Relaxed structures: amorphous Sb10Te72S18

A learned potential made each cell by melting and quenching, and DFT then relaxed it at 0 K.

A cell of the glass, with its volume free (18 S, 10 Sb and 72 Te atoms), relaxed in r2SCAN+rVV10:
100
Lattice="15.0432 0 0 0 15.0432 0 0 0 15.0432" pbc="T T T"
S 13.503 2.064 0.098
S 7.646 11.976 0.236
Te 11.313 12.251 0.249
Te 3.568 13.205 0.601
Te 9.685 1.522 0.716
Te 13.115 9.693 0.726
Te 11.325 7.654 1.093
Te 1.045 4.9 1.302
Te 8.782 10.115 1.348
Te 6.69 14.359 1.653
Te 8.143 5.45 1.896
Te 2.781 1.1 1.964
Te 14.726 13.842 2.043
Te 14.543 2.692 2.16
Te 5.77 7.037 2.385
Te 5.378 1.617 2.749
Te 1.231 11.738 2.934
Te 14.995 8.194 3.148
Te 5.482 10.288 3.219
Te 8.747 0.041 3.609
Te 13.143 6.181 3.599
Te 11.69 3.311 3.83
Te 3.545 4.479 3.947
Te 4.768 13.005 3.896
Te 8.646 10.978 4.035
Te 11.313 11.616 4.366
Te 3.366 9.065 4.484
Te 1.78 0.522 4.601
Te 14.659 10.414 4.812
Te 11.651 14.389 4.833
S 6.41 6.852 5.1
Sb 8.821 7.471 5.115
Te 9.251 3.509 5.155
Te 1.393 3.297 5.261
Te 5.842 4.202 5.658
S 11.671 8.517 5.697
Te 7.29 13.846 5.819
Te 5.242 1.374 6.037
Te 1.456 6.572 6.056
Te 13.174 2.161 6.329
Te 3.306 12.636 6.29
S 9.618 5.516 6.497
Sb 12.507 6.416 6.633
Te 13.372 13.052 6.717
Te 3.824 9.773 7.128
S 14.7 7.734 7.228
S 8.441 8.768 7.196
Te 15.041 0.107 7.374
Te 9.546 14.312 7.568
Te 3.625 6.859 7.846
Sb 10.72 9.43 7.845
Te 5.595 13.238 8.315
Te 11.314 2.826 8.483
Te 5.793 1.556 8.747
Sb 2.939 3.629 8.698
Te 6.923 4.118 8.73
S 11.343 7.246 8.897
S 0.562 4.263 8.969
Te 1.544 12.269 9.146
S 2.275 1.308 9.436
Te 8.034 13.611 9.849
S 13.881 9.474 9.928
Te 11.725 14.969 9.918
Sb 13.852 6.964 10.065
Sb 15.01 2.188 10.156
Te 8.312 10.673 10.202
Sb 1.573 9.524 10.397
Te 5.469 7.318 10.639
Te 8.725 3.259 10.756
Te 12.39 3.998 10.779
Te 4.526 9.991 10.887
Te 0.159 13.895 10.851
S 3.743 4.207 10.975
S 1.383 6.934 11.02
Te 8.212 7.651 10.965
Te 4.019 13.147 11.223
Te 12.45 12.549 11.279
Sb 3.21 2.045 12.05
Te 7.204 1.388 12.124
Te 11.442 1.517 12.28
S 12.953 7.343 12.404
Sb 13.527 9.833 12.442
Te 9.979 11.347 12.384
S 0.817 2.572 12.494
S 0.903 10.219 12.671
S 5.97 13.156 12.703
Te 1.542 5.623 13.096
Te 2.081 13.967 13.231
Te 9.455 8.071 13.643
Sb 6.088 10.789 13.565
Te 9.881 14.492 13.87
Te 8.36 5.472 14.211
Te 6.55 2.616 14.506
Te 14.161 6.095 14.524
Te 5.285 7.32 14.54
Te 3.869 3.438 14.552
Te 13.879 13.095 14.563
Te 11.503 3.454 14.848
Te 2.61 7.728 14.773
S 4.018 10.927 14.898

A cell of the glass, with its volume free (18 S, 10 Sb and 72 Te atoms), relaxed in r2SCAN+rVV10:
100
Lattice="15.0815 0 0 0 15.0815 0 0 0 15.0815" pbc="T T T"
Te 4.649 0.44 0.015
S 6.24 12.021 0.23
Te 14.626 2.101 0.309
Te 6.746 6.025 0.467
S 1.227 8.092 0.801
Te 13.381 5.125 1.078
Sb 3.597 8.675 1.274
S 0.965 13.681 1.367
Te 7.872 9.961 1.49
Te 11.706 11.498 1.505
Sb 0.703 11.229 1.626
Te 12.638 7.82 1.722
Te 3.286 1.999 1.883
Te 6.014 13.665 1.93
Te 7.097 3.678 2.198
S 3.102 10.916 2.222
Te 9.972 2.326 2.314
Te 12.171 0.377 2.422
S 8.6 7.822 2.498
Te 10.105 13.457 3.16
Te 13.3 3.938 3.519
Te 0.614 14.855 3.497
Te 10.759 7.535 3.652
Te 7.589 11.702 3.847
Te 8.556 0.79 4.159
S 0.565 4.234 4.186
Te 3.89 6.669 4.221
Te 4.063 0.82 4.341
Te 7.168 5.479 4.373
Te 1.431 7.873 4.404
Te 5.646 8.955 4.726
Te 13.987 13.034 4.675
Te 3.678 3.41 5.283
Te 1.072 11.447 5.544
Te 3.934 12.846 5.843
S 0.353 1.345 5.977
Te 12.288 9.946 5.968
Te 6.719 13.608 6.086
S 11.911 1.362 6.342
Te 6.2 3.842 6.374
Sb 0.473 3.888 6.656
Te 12.821 7.304 6.708
S 13.131 4.407 6.753
Te 4.287 10.206 6.769
Te 9.823 7.04 7.004
Te 0.772 7.211 6.978
Sb 10.202 14.785 7.039
Te 9.351 4.385 7.384
Sb 14.055 0.1 7.519
S 8.565 1.293 7.993
Te 9.406 10.951 7.986
Te 4.283 7.291 8.127
Te 12.766 11.432 8.251
Te 0.548 10.976 8.405
Sb 12.091 2.922 8.454
Te 5.123 0.726 8.71
Te 7.409 12.744 8.868
Te 1.533 13.871 8.919
Te 2.498 1.585 9.096
Te 6.929 8.123 9.132
S 14.224 1.905 9.245
S 11.211 14.54 9.323
Te 5.323 4.42 9.746
Te 2.978 8.543 10.221
Sb 9.062 0.371 10.257
Te 8.975 4.341 10.29
Te 11.718 5.869 10.315
Te 14.355 7.106 10.313
Te 9.443 9.369 10.29
Te 5.232 10.253 10.842
Te 2.666 5.2 11.044
Te 6.056 1.886 11.056
S 10.255 2.468 11.057
S 0.213 10.767 11.129
Te -0.001 14.14 11.317
Te 6.346 6.453 11.544
Sb 13.131 9.761 11.495
Te 7.99 11.76 11.685
Te 2.123 2.401 11.933
S 3.919 12.114 11.864
Te 11.703 12.527 12.529
Te 0.289 5.776 12.591
Te 6.546 14.095 12.625
Te 12.07 4.965 12.942
Te 2.022 14.754 12.972
Te 13.109 1.279 13.274
Sb 0.973 8.924 13.53
Te 7.214 8.562 13.626
Te 9.875 7.852 13.746
Te 4.703 5.204 13.772
S 13.593 8.996 13.791
Te 9.435 5.071 14.017
Te 8.654 0.213 14.055
S 4.079 9.474 14.056
Te 6.961 2.386 14.212
S 0.989 11.377 14.26
Te 9.947 11.244 14.391
Sb 3.699 11.893 14.378
Te 1.742 3.713 14.623
Te 12.661 13.943 14.886

A cell of the glass, with its volume free (18 S, 10 Sb and 72 Te atoms), relaxed in r2SCAN+rVV10:
100
Lattice="15.0921 0 0 0 15.0921 0 0 0 15.0921" pbc="T T T"
Te 10.72 1.107 0.123
Te 4.962 5.194 0.141
Te 2.922 3.34 0.17
Te 3.913 8.497 0.458
Sb 12.991 3.01 0.58
S 2.194 12.637 0.775
Te 1.193 8.865 0.874
Te 11.866 12.984 0.902
Te 5.685 11.367 1.037
S 14.755 5.143 1.12
Te 10.579 7.566 1.321
Te 7.545 9.376 1.375
S 5.056 14.918 1.482
Te 6.835 3.74 1.696
S 14.291 1.176 1.793
Sb 2.612 14.761 1.958
Te 12.872 10.656 2.106
S 11.917 3.92 2.594
Te 1.68 4.226 2.616
Sb 13.125 6.044 2.788
Te 9.361 1.888 3.209
Te 8.817 14.238 3.202
Te 3.538 7.542 3.298
S 9.064 5.629 3.41
Te 6.775 6.686 3.592
Te 8.731 10.519 3.624
Te 3.078 10.246 3.689
Sb 5.61 13.801 3.652
Te 14.929 1.959 3.944
S 3.066 13.545 4.049
Te 4.102 3.566 4.279
Te 13.945 13.044 4.644
S 0.41 7.811 4.906
Te 14.836 5.529 5.137
Te 10.581 6.398 5.17
Te 12.754 0.374 5.258
Te 5.772 0.956 5.396
Te 6.604 10.149 5.357
Te 8.805 2.574 5.864
Te 9.135 13.34 5.877
Te 11.24 3.841 6.216
Te 6.237 5.981 6.216
Te 12.171 11.277 6.158
Te 2.347 3.55 6.457
Te 3.073 10.267 6.515
Sb 2.957 7.414 6.743
Te 14.299 9.465 6.866
Te 6.494 13.827 6.925
Te 1.319 13.62 6.989
Te 7.459 8.368 7.243
Te 14.143 1.539 7.669
Te 12.626 7.53 7.868
S 0.961 7.426 8.22
Te 10.516 9.661 8.327
Te 3.549 2.003 8.465
Te 3.594 14.189 8.591
Te 8.604 11.927 8.801
S 9.138 4.808 8.855
Te 14.439 13.659 8.934
S 4.308 7.558 8.955
Te 10.051 14.334 8.954
Te 6.604 2.444 9.065
Te 0.203 4.009 9.235
Te 11.897 1.998 9.278
Te 5.388 5.121 9.477
Te 4.811 11.209 9.516
S 2.55 10.454 9.692
S 8.983 3.044 9.844
Te 14.524 10.946 9.91
Sb 2.226 7.865 10.317
Te 7.978 6.338 10.393
Te 12.944 4.997 10.482
Te 11.966 10.425 10.653
Te 6.282 0.212 10.83
S 10.465 6.957 11.032
Te 2.288 4.665 11.07
Sb 1.886 0.241 11.351
Te 13.498 1.51 11.7
Te 9.953 14.454 11.732
Te 14.174 7.174 11.787
Te 7.764 10.306 12.095
Te 5.721 12.143 12.114
S 1.983 12.969 12.068
Te 12.64 13.986 12.053
Te 4.341 1.032 12.618
Sb 10.379 2.613 12.829
S 10.099 7.94 12.766
Te 3.676 9.296 12.822
Te 6.252 8.067 12.924
S 7.929 3.104 13.056
Te 0.751 5.476 13.246
Te 0.68 9.956 13.497
S 11.279 4.777 13.842
Te 0.782 0.996 13.899
Sb 0.567 13.078 14.081
Sb 9.306 6.094 14.337
Te 9.851 11.749 14.496
Te 6.976 1.799 14.813
Te 12.654 8.929 15.045
Te 7.583 13.25 14.988

A cell of the glass, with its volume free (18 S, 10 Sb and 72 Te atoms), relaxed in r2SCAN+rVV10:
100
Lattice="15.1486 0 0 0 15.1486 0 0 0 15.1486" pbc="T T T"
Te 12.955 8.334 0.38
Te 11.077 12.122 0.535
Te 11.925 1.053 0.691
Sb 0.387 12.004 0.669
Sb 0.691 0.44 0.946
Te 11.721 4.487 0.963
Te 2.651 3.465 1.055
Te 6.465 7.858 1.168
Te 15.143 4.364 1.431
Te 5.09 12.551 1.438
S 14.226 13.855 1.636
Te 10.856 7.011 1.67
Te 7.381 5.33 1.901
Te 6.901 14.604 2.017
Te 12.911 10.571 2.069
Te 8.266 9.635 2.315
S 1.19 9.022 2.433
Te 8.488 2.077 2.863
S 2.212 0.117 2.953
Sb 3.096 7.529 2.95
Te 2.905 12.992 3.137
Te 11.521 2.706 3.218
Te 4.066 2.803 3.348
Te 14.583 2.32 3.359
Sb 14.709 7.218 3.432
Te 10.868 13.925 3.366
Te 5.477 5.094 4.01
S 4.085 9.262 4.378
S 1.615 6.401 4.597
Te 7.009 13.754 4.701
Te 14.288 12.51 5.01
S 13.097 5.611 5.133
S 14.095 8.997 5.089
Te 9.665 12.156 5.062
Sb 6.135 8.17 5.281
Te 11.365 0.484 5.551
Te 8.073 0.998 5.612
Te 14.292 15.138 5.715
Te 9.154 4.635 5.781
S 10.706 8.319 5.756
Sb 0.011 4.289 5.974
S 7.006 10.372 5.965
Te 2.782 2.476 6.616
Te 12.209 11.689 6.64
Te 3.02 11.858 6.634
Sb 12.918 7.555 6.702
Te 4.253 5.042 7.025
Te 9.057 7.104 6.997
Te 2.034 9.308 7.401
S 13.777 2.798 7.459
S 5.297 7.607 7.492
S 0.359 6.069 7.787
S 6.78 12.96 7.827
Te 10.257 3.05 7.879
Sb 6.114 10.532 8.249
Te 11.664 14.066 8.514
Te 14.769 10.045 8.588
Te 3.533 13.556 8.716
Te 2.509 5.638 9.141
Te 7.851 3.872 9.178
Te 10.21 10.398 9.194
Te 2.106 2.427 9.329
S 8.085 9.324 9.262
Te 1.084 14.822 9.301
Te 8.027 14.243 9.438
Te 11.633 5.246 9.487
Sb 14.28 3.986 9.563
S 10.547 0.882 9.984
Te 3.097 9.642 10.349
Te 12.696 12.447 10.537
Te 5.188 5.195 10.58
Te 5.983 0.491 10.769
S 13.96 1.866 10.922
Te 0.426 8.612 10.963
Te 12.524 7.522 11.179
Te 8.853 7.332 11.564
Te 7.074 11.882 11.644
Sb 11.702 2.152 11.731
Te 10.136 11.703 11.732
Te 8.067 3.122 11.822
Te 6.083 7.556 12.008
Te 0.687 11.849 11.98
Te 1.419 14.568 12.268
Te 1.367 4.174 12.605
Te 4.094 4.059 12.93
Te 3.583 10.999 12.88
Te 13.175 5.787 13.224
Te 9.312 5.245 13.256
Te 9.273 14.292 13.257
Te 5.881 14.465 13.313
Te 12.05 14.859 13.263
Te 6.257 10.194 13.66
S 14.171 11.756 13.713
Te 0.819 6.672 13.819
Te 3.695 7.107 14.307
Te 6.097 1.673 14.822
S 1.975 13.816 14.824
Te 9.442 10.085 14.935
Te 9.12 1.723 15.039
Te 2.456 9.555 15.077

A cell of the glass, with its volume free (18 S, 10 Sb and 72 Te atoms), relaxed in r2SCAN+rVV10:
100
Lattice="15.0429 0 0 0 15.0429 0 0 0 15.0429" pbc="T T T"
Te 6.39 14.015 0.26
Sb 2.609 2.115 0.36
Te 5.179 4.273 0.581
Te 11.123 11.042 0.675
Te 10.622 13.705 1.17
Te 5.345 11.605 1.254
Te 11.662 2.934 1.43
Te 6.72 2.262 1.814
Te 4.965 8.29 1.764
Te 1.281 10.127 1.982
Te 2.096 5.988 2.088
Te 10.627 7.246 2.146
Te 0.811 3.467 2.465
Te 6.768 6.222 2.499
Te 14.994 7.8 2.725
Te 14.864 13.085 2.682
Te 13.955 0.817 2.848
Te 3.339 14.872 2.834
Te 8.455 3.674 3.427
Te 12.029 9.564 3.355
S 8.042 9.836 3.384
Te 12.507 5.588 3.677
S 8.863 13.195 3.656
Te 3.872 8.632 4.319
Te 5.996 13.072 4.27
Te 4.229 1.826 4.509
Te 8.311 7.676 4.487
Te 3.201 12.757 4.639
Te 3.198 5.938 4.76
Te 13.435 12.029 4.766
Te 10.755 15.041 4.837
Sb 9.308 11.244 5.024
Te 13.314 1.283 5.489
Te 1.744 2.846 5.558
Te 12.475 7.685 5.608
Te 7.075 2.859 6.061
Te 14.134 4.429 6.166
S 10.807 4.19 6.361
Te 6.733 11.426 6.464
Te 0.26 11.039 6.746
Te 8.614 5.082 6.828
Te 9.129 0.445 7.071
Te 0.052 6.879 7.29
Te 3.497 9.376 7.417
Te 0.789 13.768 7.418
Te 9.921 8.517 7.556
Te 4.288 5.655 7.758
Te 12.274 9.996 7.927
Te 10.574 13.095 7.852
S 5.068 14.93 7.982
Te 1.771 1.668 8.206
S 5.191 7.85 8.267
S 12.721 1.668 8.616
Sb 10.77 3.233 8.655
Te 6.136 1.968 8.809
Sb 6.925 13.45 8.762
Sb 3.42 12.654 9.025
Sb 14.593 3.235 9.137
Te 7.913 9.793 9.111
Te 1.9 5.916 9.185
S 12.012 5.244 9.487
Te 1.938 10.244 9.623
Te 14.055 13.858 9.561
Te 9.607 11.75 10.159
S 5.531 11.962 10.195
S 7.731 4.162 10.297
Te 13.322 8.767 10.255
S 2.428 14.114 10.812
Sb 8.98 6.303 11.123
Te 9.682 1.421 11.516
S 0 2.232 11.475
S 4.635 5.564 11.505
Te 0.078 12.205 11.507
Te 7.158 14.99 11.509
Sb 2.283 3.097 11.7
S 13.165 10.686 11.731
Te 11.319 4.8 11.806
Te 11.39 14.337 11.766
Sb 6.447 4.009 12.414
Te 14.864 6.6 12.376
Te 9.877 9.045 12.605
Sb 4.015 14.101 12.722
S 3.872 1.538 12.974
Te 5.925 8.92 12.991
S 7.751 5.979 13.242
Te 7.868 12.878 13.197
Te 4.161 6.782 13.503
Te 1.391 8.579 13.486
Te 4.102 10.822 13.86
S 1.907 4.042 13.967
Te 13.314 2.517 14.29
Te 12.547 14.432 14.289
S 0.955 0.358 14.538
Te 8.412 1.902 14.503
Te 11.824 7.04 14.57
S 2.286 13.844 14.592
Te 14.775 10.502 14.745
Te 14.115 5.311 14.829
Te 9.798 4.311 14.889
Te 8.61 9.892 14.916

A cell of the glass, with its volume free (18 S, 10 Sb and 72 Te atoms), relaxed in r2SCAN+rVV10:
100
Lattice="15.1039 0 0 0 15.1039 0 0 0 15.1039" pbc="T T T"
Te 14.654 1.423 0.025
Sb 3.019 11.043 0.229
Te 6.616 4.044 0.3
Sb 9.421 7.071 0.319
Te 0.727 9.332 0.616
S 12.398 7.172 0.824
S 8.871 0.883 0.941
S 13.407 12.587 1.026
Te 9.762 12.146 1.137
Te 12.496 2.439 1.493
Te 5.775 12.952 1.467
Te 5.197 0.612 1.606
S 1.955 12.803 1.569
Te 10.802 14.802 1.645
Te 7.158 9.575 1.716
Te 0.44 5.163 1.773
Te 4.715 8.133 2.006
Te 4.726 4.093 2.32
Sb 0.016 11.473 2.361
Te 1.448 2 3.015
Te 13.39 8.304 3.151
Te 2.164 6.514 3.489
Te 10.577 9.298 3.542
Te 13.836 2.589 4.046
Te 11.239 11.945 4.294
Te 8.423 0.243 4.379
Te 11.807 5.835 4.52
Te 7.369 6.449 4.474
Te 6.221 3.788 4.635
Te 7.88 9.521 4.597
Te 1.905 14.588 4.601
Te 1.881 9.263 4.783
Te 4.804 7.755 4.854
Te 8.32 12.609 4.935
Te 10.977 3.191 5.077
Te 14.096 14.676 5.209
Te 5.311 12.59 5.333
S 11.54 14.67 5.265
Te 2.519 3.304 5.425
Te 4.795 0.162 5.663
Te 14.231 9.021 5.909
Te 1.942 12.047 6.097
Te 14.583 6.116 6.404
Te 14.362 12.304 6.744
Te 7.337 0.876 6.838
Te 0.163 3.223 6.845
Te 11.11 9.095 7.089
Te 10.795 6.255 7.475
Te 7.567 6.568 7.594
Te 10.666 14.922 7.625
Te 11.776 2.886 7.813
Te 4.787 6.913 7.835
Te 4.136 4.116 8.035
S 1.267 6.826 8.056
S 6.338 10.256 8.237
Te 9.865 12.284 8.166
Te 3.167 1.14 8.709
Sb 6.178 12.81 8.796
Sb 3.553 10.207 8.888
S 3.83 12.586 9.443
S 11.078 9.305 9.519
Te 13.315 14.638 9.609
Te 5.758 0.777 9.754
Te 15 7.81 9.781
S 1.129 10.43 9.818
Te 12.013 11.637 9.822
Te 9.879 3.083 9.975
Te 13.688 5.231 10.308
Te 10.385 6.191 10.321
Te 9.306 0.204 10.368
Te 2.767 4.899 10.4
Te 7.563 6.336 10.458
Sb 6.814 9.715 10.644
Te 1.409 1.737 10.805
S 4.397 9.295 11.036
S 7.175 12.178 11.012
Te 0.601 14.178 10.986
Sb 12.019 0.814 11.916
Te 4.66 4.079 12.298
Sb 1.126 10.168 12.327
S 13.289 8.149 12.542
S 14.06 11.351 12.516
Te 4.732 1.321 12.61
Te 8.618 3.566 12.836
S 14.02 2.306 13.024
Te 13.864 5.855 13.02
Te 1.591 6.525 13.06
S 2.553 12.033 13.056
S 12.239 14.038 13.433
Te 8.94 0.744 13.524
Te 9.044 12.691 13.669
Te 6.194 12.673 13.839
S 9.97 8.875 13.901
Te 6.894 6.67 13.954
Te 6.094 9.486 14.012
Sb 14.563 13.34 13.999
Te 10.736 4.798 14.124
Sb 12.335 9.234 14.627
Te 2.238 4.516 14.829
Te 3.146 0.772 14.921
